Relaxed point defects in BiOS (I4/mmm)

Each is one defect in a periodic cell, named by the atoms that it adds and removes. Nearby atoms may have rearranged, and its site needn't be the most stable one. Unless it was free, the lattice is the bulk crystal's, which may come from another functional.

One interstitial Y atom (Bi18O18S18Y, charge +3), loosely relaxed in r2SCAN+rVV10:
55
Lattice="-5.8726 -5.8726 -7.2889 -5.8726 5.8726 -7.2889 5.8726 -5.8726 -7.2889" pbc="T T T"
Bi -5.853 -5.855 -19.621
O -3.918 -5.872 -18.303
O -5.861 -3.909 -18.318
Bi -3.903 -7.833 -17.077
Bi -7.833 -3.901 -17.074
Bi -3.986 -3.991 -16.889
S -1.97 -9.741 -15.675
S -1.97 -5.918 -15.675
S -9.771 -1.958 -15.677
S -5.934 -1.955 -15.68
S -2.084 -1.958 -15.627
S -1.951 -9.72 -13.618
S -1.951 -5.956 -13.618
S -9.703 -1.966 -13.623
S -5.925 -1.965 -13.623
S -1.892 -1.965 -13.591
Bi -3.89 -7.832 -12.276
Bi -0.036 -7.834 -12.27
Bi -7.835 -3.889 -12.267
Bi -3.927 -3.934 -12.324
Bi 0.019 -3.939 -12.333
Bi -7.835 -0.036 -12.268
Bi -3.927 0.011 -12.324
O 0.028 -1.962 -11.152
O -1.959 -3.969 -11.114
O -7.827 -1.962 -11.056
O -3.965 -1.962 -11.137
O -1.958 0.048 -11.114
O -1.967 -7.832 -11.04
O -3.95 -5.873 -11.035
O 0.012 -5.886 -11.027
O -5.861 -3.932 -11.003
O 1.955 -3.922 -11.011
O -5.863 0.014 -11.007
O -3.948 1.95 -11.035
O 1.926 -7.835 -10.76
O -7.837 1.896 -10.813
Y -1.962 -1.959 -10.199
Bi -1.962 -5.892 -9.786
Bi -5.893 -1.958 -9.774
Bi -5.806 -5.795 -9.621
Bi 1.886 -5.807 -9.598
Bi -5.807 1.873 -9.621
S -3.848 -3.836 -8.532
S -0.092 -3.839 -8.538
S -3.847 -0.078 -8.534
S -0.095 -0.076 -8.538
Bi -1.955 -1.961 -7.157
S -3.836 -3.862 -6.455
S -0.066 -3.861 -6.461
S -3.839 -0.067 -6.457
S -0.068 -0.071 -6.46
Bi -1.956 -1.959 -4.309
O 0.048 -1.962 -3.495
O -1.961 0.057 -3.522

One interstitial Y atom (Bi18O18S18Y, charge +1), loosely relaxed in r2SCAN+rVV10:
55
Lattice="-5.8726 -5.8726 -7.2889 -5.8726 5.8726 -7.2889 5.8726 -5.8726 -7.2889" pbc="T T T"
Bi -5.73 -5.729 -19.622
O -3.883 -5.828 -18.231
O -5.826 -3.885 -18.249
Bi -3.894 -3.895 -16.949
S -1.961 -9.746 -15.67
S -1.962 -5.913 -15.672
S -9.756 -1.957 -15.674
S -5.91 -1.958 -15.674
S -1.959 -1.961 -15.733
S -5.863 -5.871 -15.547
S -1.962 -1.96 -13.695
S -1.962 -5.866 -13.614
S -5.858 -1.965 -13.615
S -5.854 -5.864 -13.484
Bi -4.069 -4.067 -12.331
Bi 0.143 -4.068 -12.333
Bi -4.064 0.143 -12.332
Bi -0.001 -7.834 -12.221
Bi -7.834 -0.002 -12.225
O -1.959 -4.129 -11.115
O -4.128 -1.961 -11.127
O 0.207 -1.961 -11.13
O -1.959 0.206 -11.111
O -1.961 -7.835 -10.973
O -3.97 -5.911 -10.962
O 0.048 -5.911 -10.961
O -7.836 -1.96 -11.003
Y -1.961 -1.961 -11.015
O -3.969 1.987 -10.961
O 1.954 -7.835 -10.911
O -5.914 -3.967 -10.943
O 1.99 -3.965 -10.943
O -5.913 0.044 -10.943
O -7.834 1.948 -10.932
Bi -1.961 -5.882 -9.744
Bi 1.977 -5.898 -9.659
Bi -5.882 -1.962 -9.748
Bi 1.959 -1.961 -9.745
Bi -5.901 1.976 -9.662
Bi -1.96 1.96 -9.743
S -3.928 -3.918 -8.26
S 0.012 -3.92 -8.258
S -3.932 0.003 -8.254
Bi -1.957 -1.96 -8.113
S 3.909 -3.934 -6.323
S -3.937 3.908 -6.327
S -3.943 -3.939 -6.197
S 0.018 -3.936 -6.196
S -3.947 0.013 -6.192
Bi 1.952 -1.962 -4.932
Bi -1.96 1.955 -4.937
Bi -1.963 -1.962 -4.84
O -0.004 -1.96 -3.622
O -1.962 0.004 -3.644
Bi -0.027 -0.023 -2.371
